Relaxed surfaces of NaInI3 (R-3)

Miller indices refer to the conventional cell with roughly a = 7.8 Å, c = 23.1 Å. A slab's termination, or an adsorbate's site, needn't be the most stable one. Unless it was free, the lattice is the bulk crystal's, which may come from another functional.

A (01-12) slab (18 I, 6 In and 6 Na atoms), relaxed in r2SCAN+rVV10 with the first 14 atoms held:
30
Lattice="7.5929 0 0 0 8.9545 0 0 0 31.6019" pbc="T T F"
Na 3.796 7.871 11.972
I 2.45 4.974 12.724
I 1.346 0.762 13.144
Na 0 6.819 13.896
I 6.47 3.848 14.729
I 5.124 8.764 14.84
In 3.796 4.555 15.138
In 3.796 6.916 16.464
I 2.469 2.707 16.762
I 1.123 7.622 16.873
Na 0 4.652 17.706
I 6.247 1.755 18.458
I 5.142 6.497 18.878
Na 3.796 3.6 19.629
I 5.754 1.117 6.636
Na 3.17 1.898 8.082
I 0.97 4.026 8.354
In 6.85 1.969 9.04
I 2.652 7.919 9.148
In 0.437 0.031 10.572
I 4.724 2.814 10.598
I 6.492 6.667 11.01
I 1.101 4.804 20.592
In 7.156 2.486 21.03
I 2.869 8.656 21.004
I 4.941 3.552 22.454
In 0.743 0.547 22.562
I 6.623 7.444 23.248
Na 4.423 0.618 23.52
I 1.839 1.399 24.966

A (01-12) slab (24 I, 8 In and 8 Na atoms), relaxed in r2SCAN+rVV10 with the first 14 atoms held:
40
Lattice="7.5929 0 0 0 8.9545 0 0 0 37.3357" pbc="T T F"
I 5.124 8.764 14.84
In 3.796 4.555 15.138
In 3.796 6.916 16.464
I 2.469 2.707 16.762
I 1.123 7.622 16.873
Na 0 4.652 17.706
I 6.247 1.755 18.458
I 5.142 6.497 18.878
Na 3.796 3.6 19.629
I 2.673 0.629 20.463
I 1.327 5.545 20.574
In 0 1.336 20.872
In 0 3.697 22.198
I 6.266 8.442 22.496
I 5.4 1.128 6.539
Na 2.984 1.449 8.34
I 0.82 3.556 8.607
In 6.677 1.432 8.973
I 2.659 7.348 9.103
In 0.296 8.301 10.278
I 4.699 2.107 10.848
I 6.316 6.169 11.118
Na 3.887 7.969 12.011
I 1.19 0.426 12.74
I 2.453 4.927 12.725
Na 0.007 6.713 13.997
I 6.456 3.787 14.737
I 4.933 4.464 22.599
Na 3.789 1.539 23.338
I 1.343 3.324 24.611
I 2.607 7.825 24.596
Na 7.503 0.282 25.324
I 5.073 2.083 26.218
I 6.69 6.144 26.488
In 3.5 8.905 27.058
I 1.137 0.903 28.233
In 4.712 6.82 28.363
I 2.976 4.695 28.729
Na 0.812 6.803 28.995
I 5.99 7.124 30.797

A (0001) slab (12 I, 4 In and 4 Na atoms), relaxed in r2SCAN+rVV10:
20
Lattice="7.5929 0 0 -3.7965 6.5757 0 0 0 26.9686" pbc="T T F"
I 2.662 0.004 7.394
I 6.258 2.304 7.394
I 2.469 4.268 7.394
In 0 0 8.241
Na 3.796 2.192 9.573
Na 0 4.384 9.556
In 0 0 10.946
I 1.33 2.322 11.748
I -2.451 4.263 11.748
I 1.121 6.567 11.748
I 2.451 0.121 15.22
I 6.263 2.062 15.22
I 2.676 4.393 15.22
In 0 4.384 16.022
Na 0 0 17.412
Na 3.796 2.192 17.396
In 0 4.384 18.728
I 5.124 0.116 19.574
I 1.335 2.08 19.574
I 4.931 4.38 19.574

A (10-11) slab (18 I, 6 In and 6 Na atoms), relaxed in r2SCAN+rVV10:
30
Lattice="7.5929 0 0 -3.7965 8.1099 0 0 0 33.1236" pbc="T T F"
I 1.445 1.51 7.386
Na -0.01 7.656 8.396
I 2.285 5.408 8.616
I 5.004 2.208 9.578
In 0.069 1.328 9.797
In 3.693 6.836 10.529
I -1.218 6.035 10.811
I 1.359 2.7 11.872
Na 3.784 0.627 12.357
I 2.425 6.711 13.022
I 5.126 3.261 13.745
Na -0.005 1.207 14.443
I -1.361 7.183 14.922
I 1.129 3.875 15.988
In 3.8 3.082 16.2
In 3.793 0.472 16.924
I 2.668 7.789 17.136
I 5.157 4.482 18.202
Na 0.005 2.347 18.681
I 2.467 0.294 19.378
I 1.372 4.954 20.102
Na 3.809 2.927 20.766
I 6.234 0.855 21.252
I -2.578 5.629 22.313
In 0.104 4.828 22.595
In -0.069 2.226 23.327
I 2.589 1.347 23.546
I 1.511 6.256 24.507
Na 3.806 4.009 24.727
I 6.148 2.044 25.737

A (02-21) slab (24 I, 8 In and 8 Na atoms), relaxed in r2SCAN+rVV10 with the first 18 atoms held:
40
Lattice="7.5929 0 0 -3.7965 15.7693 0 0 0 29.766" pbc="T T F"
Na 0 7.111 12.168
I 5.142 9.256 12.588
I 2.673 12.708 12.943
In 0 13.515 13.067
In 3.796 0.427 13.443
I 1.123 1.234 13.567
I 6.247 4.686 13.922
Na 3.796 6.83 14.342
I 1.327 8.985 14.515
I -1.327 12.384 15.251
Na 3.796 14.539 15.424
I 5.142 0.914 15.844
I 2.673 4.366 16.199
In 0 5.173 16.323
In 0 7.854 16.699
I 4.919 8.661 16.823
I 2.45 12.113 17.178
Na 0 14.258 17.598
I 2.325 5.47 7.462
I -2.32 9.899 8
Na 0.029 7.677 8.122
I -1.193 5.23 9.665
In 3.73 6.099 9.77
In 3.889 8.781 10.136
I 1.224 9.658 10.262
I -1.413 13.015 10.719
I 5.162 1.558 11.295
Na 3.788 15.148 11.315
I 2.438 4.991 11.991
I 1.359 0.609 17.775
I 6.227 4.041 18.471
Na 3.805 6.221 18.451
I 1.413 8.354 19.047
I -1.224 11.711 19.504
In 3.704 12.588 19.63
In 3.863 15.269 19.996
I 4.99 0.37 20.102
Na -0.029 13.692 21.644
I 2.32 11.47 21.766
I 1.471 0.129 22.304

A (10-14) slab (18 I, 6 In and 6 Na atoms), relaxed in r2SCAN+rVV10:
30
Lattice="7.5929 0 0 0 11.7404 0 0 0 29.8946" pbc="T T F"
I 1.529 11.664 7.322
I 5.046 1.551 8.866
Na 3.814 10.402 9.245
In 0.109 0.892 9.493
I 1.373 3.176 10.511
I 6.104 8.58 10.647
In 7.524 10.804 11.487
I 5.134 4.655 11.789
Na 3.808 1.674 12.021
I 2.603 10.265 12.165
I 1.135 6.381 13.327
Na 0.006 3.286 13.474
I 6.252 0.306 13.652
In 3.803 5.828 13.952
I 5.14 8.091 14.895
I 2.453 1.73 14.999
In 3.79 3.993 15.943
I 1.341 9.515 16.242
Na 7.587 6.536 16.421
I 6.458 3.44 16.568
I 4.99 11.296 17.729
Na 3.785 8.147 17.873
I 2.459 5.166 18.106
In 0.069 10.758 18.408
I 1.489 1.241 19.248
I 6.22 6.645 19.383
In 7.484 8.93 20.401
Na 3.779 11.16 20.65
I 2.547 8.271 21.029
I 6.064 9.897 22.573

A (01-12) slab (18 I, 6 In and 6 Na atoms), relaxed in r2SCAN+rVV10:
30
Lattice="7.5929 0 0 0 8.9545 0 0 0 32.4408" pbc="T T F"
I 6.095 1.568 7.385
Na 3.801 3.427 8.804
I 2.59 0.583 9.371
I 1.445 5.547 9.515
In 7.504 1.341 9.761
In 0.064 3.712 11.063
I 4.983 4.426 11.548
I 6.239 8.457 11.452
Na 3.793 1.404 12.405
I 2.444 7.472 13.153
I 1.357 3.241 13.503
Na 7.589 0.373 14.306
I 6.47 6.357 15.163
I 5.129 2.329 15.257
In 3.796 7.068 15.564
In 3.797 0.481 16.877
I 2.464 5.22 17.184
I 1.123 1.191 17.278
Na 0.003 7.176 18.135
I 6.235 4.307 18.938
I 5.149 0.077 19.288
Na 3.8 6.145 20.036
I 2.61 3.123 20.892
I 1.354 8.047 20.989
In 7.529 3.837 21.378
In 0.089 6.207 22.68
I 6.148 2.001 22.925
I 5.003 6.965 23.07
Na 3.792 4.122 23.637
I 1.498 5.98 25.056

A (20-25) slab (30 I, 10 In and 10 Na atoms), relaxed in r2SCAN+rVV10 with the first 30 atoms held:
50
Lattice="7.5929 0 0 -3.7965 19.0781 0 0 0 31.8773" pbc="T T F"
I 4.919 13.21 12.01
Na 3.796 1.249 12.357
In 0 12.536 12.47
I -1.346 8.324 12.603
I 5.124 4.221 12.792
I 2.469 18.635 13.702
I 1.346 14.531 13.891
In 0 10.32 14.025
Na 0 2.528 14.138
I 2.673 9.645 14.485
I 1.123 5.56 14.701
Na 3.796 12.677 15.049
In 3.796 4.886 15.161
I 2.45 0.674 15.295
I -2.469 15.648 15.484
I -1.327 10.984 16.394
I 5.142 6.881 16.583
In 3.796 2.669 16.716
Na 0 13.956 16.829
I 6.47 1.995 17.177
I 1.123 16.988 17.392
Na 0 5.027 17.74
In 3.796 16.313 17.852
I 2.45 12.102 17.986
I 1.327 7.998 18.175
I 2.469 3.334 19.085
I -2.45 18.308 19.274
In 3.796 14.097 19.408
Na 3.796 6.306 19.52
I -1.123 13.423 19.868
I 1.498 0.602 7.405
Na 0.011 18.054 8.971
I 5.031 1.872 9.257
In 0.091 1.09 9.745
I 2.306 15.988 9.929
I 1.371 11.886 10.131
I 1.373 3.09 11.228
In 3.713 17.948 11.29
Na 3.809 10.289 11.643
I -1.196 17.265 11.78
I 4.992 9.368 20.098
Na -0.013 16.344 20.234
I 6.219 4.464 20.65
In 0.084 8.685 20.587
I 2.425 14.747 21.747
I 1.49 10.645 21.948
In -0.091 6.465 22.133
I 2.562 5.683 22.62
Na 3.785 8.579 22.907
I 6.095 6.953 24.472

A (10-10) slab (36 I, 12 In and 12 Na atoms), relaxed in r2SCAN+rVV10 with the first 40 atoms held:
60
Lattice="7.5929 0 0 0 23.4243 0 0 0 30.4207" pbc="T T F"
I 6.247 13.446 11.805
I 1.327 17.786 11.794
I 6.47 5.638 11.912
In 3.796 6.454 11.923
In 3.796 9.162 11.923
I 1.123 9.978 11.933
Na 3.796 15.628 11.923
Na 3.796 23.412 11.923
I 1.346 2.17 12.041
I 6.266 21.254 12.051
I 5.124 2.17 13.986
I 2.45 21.254 13.996
Na 0 0.012 14.114
Na 0 7.796 14.114
I 2.673 13.446 14.104
In 0 14.262 14.114
In 0 16.97 14.114
I 4.919 17.786 14.125
I 2.469 5.638 14.243
I 5.142 9.978 14.232
I 6.247 5.638 16.188
I 1.327 9.978 16.178
In 3.796 1.354 16.306
I 1.123 2.17 16.317
Na 3.796 7.82 16.306
Na 3.796 15.604 16.306
I 6.47 21.254 16.296
In 3.796 22.07 16.306
I 6.266 13.446 16.435
I 1.346 17.786 16.424
I 2.45 13.446 18.38
I 5.124 17.786 18.369
I 2.673 5.638 18.487
In 0 6.454 18.498
In 0 9.162 18.498
I 4.919 9.978 18.509
Na 0 15.628 18.498
Na 0 23.412 18.498
I 5.142 2.17 18.616
I 2.469 21.254 18.627
I 1.488 2.146 7.407
I 6.15 21.114 7.495
Na 3.845 23.388 7.826
I 5.156 9.987 9.63
In 0.103 1.338 9.68
I 5.031 2.227 9.674
I 2.388 5.63 9.665
I 2.628 21.186 9.702
In 7.549 22.054 9.701
Na 7.582 7.82 9.973
Na 3.807 7.796 20.448
I 6.359 13.389 20.747
In 3.693 14.278 20.741
In 3.841 16.986 20.72
I 1.168 17.855 20.719
I 6.233 5.629 20.791
I 1.408 9.986 20.756
Na 7.544 15.653 22.595
I 5.24 17.926 22.926
I 2.308 13.47 23.013

A (01-15) slab (18 I, 6 In and 6 Na atoms), relaxed in r2SCAN+rVV10:
30
Lattice="7.5929 0 0 3.7965 13.4564 0 0 0 28.6667" pbc="T T F"
I 2.239 0.606 7.299
I 10.119 12.262 8.654
In 7.462 12.855 9.342
Na 7.543 1.638 9.364
I 6.21 10.467 10.115
I 5.241 3.306 10.953
I 10.048 8.789 11.201
In 3.837 0.991 11.528
Na 3.764 11.761 11.763
I 1.161 1.412 12.274
I 6.481 6.982 12.584
Na 7.583 10.034 13.042
In 3.801 7.436 13.242
I 8.931 12.97 13.526
I 2.478 5.072 13.911
I 5.115 11.401 14.755
I 6.255 3.503 15.141
In 3.792 9.037 15.425
Na 7.602 6.439 15.625
I 8.705 9.491 16.083
I 2.636 1.605 16.392
Na 3.829 4.712 16.904
In 7.552 2.026 17.139
I 5.138 7.684 17.466
I 9.945 13.167 17.714
I 8.976 6.005 18.552
Na 3.847 1.379 19.302
In 7.724 3.618 19.324
I 5.067 4.211 20.013
I 1.557 2.41 21.368
